Relaxed point defects in Pr2NiO4 (Cmce)

Each is one defect in a periodic cell, named by the atoms that it adds and removes. Nearby atoms may have rearranged, and its site needn't be the most stable one. Unless it was free, the lattice is the bulk crystal's, which may come from another functional.

One interstitial O atom (Ni2O9Pr4), relaxed in r2SCAN+U with the lattice free:
15
Lattice="5.6857 -0.0019 0.0185 5.7069 0.0084 5.5538 -8.5262 -6.2195 -0.0392" pbc="T T T"
O -2.538 -4.018 0.206
O 1.47 -0.217 1.329
O 4.287 -0.059 1.375
O 0.889 -3.537 1.969
Pr -2.722 -4.493 2.638
O -0.262 -4.126 2.676
Ni 2.866 -0.092 2.756
Pr 5.589 -1.577 2.853
O 3.172 -2.161 3.054
O -1.427 -6.183 4.066
O 1.432 -5.88 4.124
O 5.485 -2.161 5.191
Ni -2.805 -6.192 5.483
Pr -0.082 -4.512 5.504
Pr 8.703 -1.691 5.477
